NiAl4Pb (P4/mmm)

NiAl4Pb was modelled from PtAl4Si (P4/mmm; itself a constructed crystal) by replacing Pt by Ni, then replacing Si by Pb.

Our DFT code relaxed the cell in r2SCAN, with our DFT code's soft PAW datasets, plane waves to 500 eV, Gaussian smearing of 0.1 eV. A copy was also relaxed with the hybrid HSE06 (our DFT code), PBEsol (our DFT code) and the machine-learned potential PET-OMat-S.

Computing times, on virtual CPUs of a shared AMD EPYC server
Method | k-points | One run
r2SCAN (our DFT code) | 10×10×6 | 48 s on 1 CPU
r2SCAN (VASP) | 10×10×6 | not given
PBEsol (our DFT code) | 10×10×6 | 30 s on 1 CPU
TM (VASP) | 10×10×6 | not given
LAK (VASP) | 10×10×6 | not given
HSE06 (our DFT code) | 8×8×5 | 32 s on 4 CPUs
PET-OMat-S | n/a | 1.1 s on 1 CPU
PBEsol+DMFT (w2dynamics) | 10×10×6 | not given
One run is the wall time to compute the 6-atom cell from scratch, at fixed geometry with those k-points, plus any analysis of its bands, orbitals and charges, which differs between methods. DMFT's k-points and times are for primitive cells, which can have fewer atoms, and one run covers its bands and all the iterations of its loop.

The properties listed below are for a state with no moment on Ni. HSE06 tends to make a metal's bands too wide and its moments too large, so a GGA is often nearer to measurement. The density of states is a broadened average over interpolated bands, and can be 20% or more from the value at the Fermi level itself.

Property | r2SCAN | HSE06 | PBEsol | PET-OMat-S
Formation energy (eV/atom) | −0.096 | −0.111 | −0.085 | −0.097
Volume per atom (Å³) | 19.08 | 19.18 | 19.11 | 19.76
Bulk modulus (GPa) | n/a | 67 | 61 | 62
Density of states at E_F (states/eV per atom) | 0.34 | 0.34 | 0.43 | n/a
Shear modulus (GPa) | n/a | n/a | 15 | 13
Debye temperature from elasticity (K) | n/a | n/a | 211 | 195
Highest phonon at Γ (cm⁻¹) | 333 | 315 | 316 | 314

It has no band gap in r2SCAN. It has none in HSE06 either. RPA@r2SCAN in the program VASP has no result, as it didn't converge within the allowed steps. Dynamical mean-field theory (PBEsol+DMFT in w2dynamics; U = 8.5 eV and J = 0.93 eV on Ni d) describes the paramagnet at 600 K. Such results depend on U and J. The paramagnet is a Fermi liquid. It has a mass enhancement of 1.0 and no large unscreened d moment.

At 0 K, r2SCAN finds no imaginary vibration at the zone centre.

The crystal is tetragonal, P4/mmm (No. 123), with a = 4.086 Å, c = 6.860 Å. Its sites are Al 4i (0, 1/2, 0.194); Pb 1d (1/2, 1/2, 1/2); Ni 1a (0, 0, 0).